Relaxed structures from a DFT study of a free-standing 1.65 nm diameter [110] nanowire of WSi2 (I4/mmm); 72 atoms per repeat

They can include metastable forms, forms that only their symmetry keeps from distorting, and reference structures, such as a clean host or a free molecule. Many lattices were held, and may come from another functional.

A wire (48 Si and 24 W atoms), relaxed in PBEsol:
72
Lattice="4.5451 0 0 0 27.6 0 0 -13.8 23.9023" pbc="T F F"
Si 0.008 4.3 4.839
Si 4.543 8.856 4.831
Si 2.275 6.633 4.862
Si 2.27 11.378 5.103
W 2.28 4.378 6.079
W 0.003 6.594 6.127
W 2.272 8.84 6.102
W 4.544 11.072 6.142
W 0.012 2.273 6.171
Si 2.284 2.063 7.289
Si 0.007 4.35 7.406
Si 2.276 6.586 7.378
Si 0 8.866 7.378
Si 4.501 13.239 7.441
Si 2.27 11.229 7.455
Si 0.011 1.97 8.612
Si 2.28 4.294 8.656
Si 0.003 6.596 8.672
Si 2.273 8.843 8.662
Si 0 11.075 8.723
Si 2.264 13.383 8.824
Si 2.286 -0.398 8.977
W 0.013 -0.056 9.981
W 2.284 2.113 9.996
W 0.007 4.354 9.976
W 2.276 6.577 9.989
W 0.001 8.821 9.999
W 2.272 11.047 10.02
W 4.543 13.224 10.017
Si 2.286 -0.151 11.332
Si 0.011 2.086 11.28
Si 2.28 4.325 11.286
Si 0.004 6.572 11.29
Si 2.274 8.818 11.296
Si 4.545 11.088 11.306
Si 2.27 13.368 11.284
Si 0.013 -0.153 12.549
Si 2.283 2.084 12.607
Si 0.007 4.323 12.607
Si 2.276 6.57 12.611
Si 0.001 8.815 12.612
Si 2.272 11.085 12.61
Si 4.544 13.366 12.64
W 2.285 -0.063 13.899
W 0.011 2.107 13.891
W 2.28 4.348 13.917
W 0.004 6.571 13.912
W 2.274 8.815 13.91
W 0 11.04 13.896
W 2.272 13.218 13.906
Si 0.012 -0.405 14.904
Si 4.536 13.372 15.1
Si 0.008 4.284 15.237
Si 2.277 6.585 15.228
Si 0.002 8.831 15.246
Si 2.273 11.065 15.193
Si 2.283 1.96 15.275
Si 2.28 4.335 16.488
Si 0.004 6.571 16.524
Si 2.274 8.851 16.53
Si 4.543 11.211 16.462
Si 2.214 13.223 16.482
Si 0.011 2.047 16.597
W 2.284 2.254 17.716
W 0.008 4.358 17.814
W 2.277 6.574 17.775
W 0.001 8.82 17.807
W 2.273 11.053 17.773
Si 4.542 11.357 18.813
Si 0.005 6.609 19.04
Si 2.282 4.278 19.054
Si 2.273 8.833 19.077

A wire (48 Si and 24 W atoms), relaxed in r2SCAN:
72
Lattice="4.5451 0 0 0 27.6 0 0 -13.8 23.9023" pbc="T F F"
Si 0 8.867 4.839
Si 0 4.241 4.864
Si 2.273 6.63 4.892
Si 2.273 11.409 5.114
W 2.273 4.366 6.091
W 0 6.584 6.132
W 2.273 8.848 6.105
W 0 11.094 6.147
W 0 2.229 6.195
Si 2.273 2.073 7.314
Si 0 4.328 7.411
Si 2.273 6.58 7.387
Si 0 8.87 7.378
Si 0 13.26 7.445
Si 2.273 11.236 7.457
Si 0 1.947 8.637
Si 2.273 4.285 8.667
Si 0 6.591 8.675
Si 2.273 8.844 8.662
Si 0 11.089 8.722
Si 2.273 13.389 8.822
Si 2.273 -0.511 9.042
W 0 -0.092 9.995
W 2.273 2.091 10.005
W 0 4.342 9.983
W 2.273 6.576 9.992
W 0 8.827 9.997
W 2.273 11.059 10.017
W 0 13.246 10.015
Si 0 2.072 11.285
Si 2.273 4.315 11.288
Si 0 6.571 11.287
Si 2.273 8.822 11.292
Si 0 11.099 11.296
Si 2.273 13.379 11.271
Si 2.273 -0.156 11.357
Si 0 -0.157 12.545
Si 2.273 2.072 12.617
Si 0 4.315 12.614
Si 2.273 6.571 12.615
Si 0 8.822 12.611
Si 2.273 11.099 12.607
Si 0 13.379 12.631
W 2.273 -0.092 13.907
W 0 2.091 13.897
W 2.273 4.342 13.92
W 0 6.576 13.91
W 2.273 8.827 13.906
W 0 11.059 13.885
W 2.273 13.246 13.887
Si 0 -0.511 14.86
Si 0 13.389 15.081
Si 0 4.285 15.235
Si 2.273 6.591 15.228
Si 0 8.844 15.24
Si 2.273 11.089 15.181
Si 2.273 1.947 15.265
Si 0 11.236 16.445
Si 2.273 4.328 16.491
Si 0 6.58 16.516
Si 2.273 8.87 16.524
Si 2.273 13.26 16.457
Si 0 2.073 16.588
W 2.273 2.229 17.708
W 0 4.366 17.811
W 2.273 6.584 17.77
W 0 8.848 17.797
W 2.273 11.094 17.755
Si 0 11.409 18.788
Si 2.273 4.241 19.038
Si 0 6.63 19.01
Si 2.273 8.867 19.063

A wire (48 Si and 24 W atoms, net moment 1.5 μB), relaxed in r2SCAN:
72
Lattice="4.5451 0 0 0 27.6 0 0 -13.8 23.9023" pbc="T F F"
Si 0 8.867 4.839
Si 0 4.241 4.864
Si 2.273 6.631 4.892
Si 2.273 11.409 5.114
W 2.273 4.367 6.09
W 0 6.582 6.133
W 2.273 8.848 6.107
W 0 11.092 6.146
W 0 2.229 6.194
Si 2.273 2.074 7.313
Si 0 4.329 7.411
Si 2.273 6.582 7.387
Si 0 8.871 7.378
Si 0 13.259 7.449
Si 2.273 11.238 7.457
Si 0 1.946 8.636
Si 2.273 4.286 8.667
Si 0 6.591 8.675
Si 2.273 8.846 8.664
Si 0 11.088 8.719
Si 2.273 13.394 8.821
Si 2.273 -0.512 9.042
W 0 -0.092 9.995
W 2.273 2.09 10.005
W 0 4.341 9.982
W 2.273 6.576 9.993
W 0 8.826 9.997
W 2.273 11.06 10.019
W 0 13.242 10.012
Si 0 2.072 11.286
Si 2.273 4.316 11.288
Si 0 6.57 11.287
Si 2.273 8.822 11.292
Si 0 11.097 11.297
Si 2.273 13.379 11.271
Si 2.273 -0.157 11.357
Si 0 -0.157 12.545
Si 2.273 2.072 12.616
Si 0 4.316 12.615
Si 2.273 6.57 12.615
Si 0 8.822 12.61
Si 2.273 11.097 12.605
Si 0 13.379 12.631
W 2.273 -0.092 13.907
W 0 2.09 13.897
W 2.273 4.341 13.92
W 0 6.576 13.91
W 2.273 8.826 13.906
W 0 11.06 13.883
W 2.273 13.242 13.89
Si 0 -0.512 14.86
Si 0 13.394 15.081
Si 0 4.286 15.235
Si 2.273 6.591 15.227
Si 0 8.846 15.239
Si 2.273 11.088 15.183
Si 2.273 1.946 15.267
Si 0 11.238 16.445
Si 2.273 4.329 16.492
Si 0 6.582 16.516
Si 2.273 8.871 16.524
Si 2.273 13.259 16.453
Si 0 2.074 16.589
W 2.273 2.229 17.708
W 0 4.366 17.812
W 2.273 6.582 17.769
W 0 8.848 17.796
W 2.273 11.092 17.756
Si 0 11.409 18.788
Si 2.273 4.241 19.039
Si 0 6.631 19.01
Si 2.273 8.867 19.064
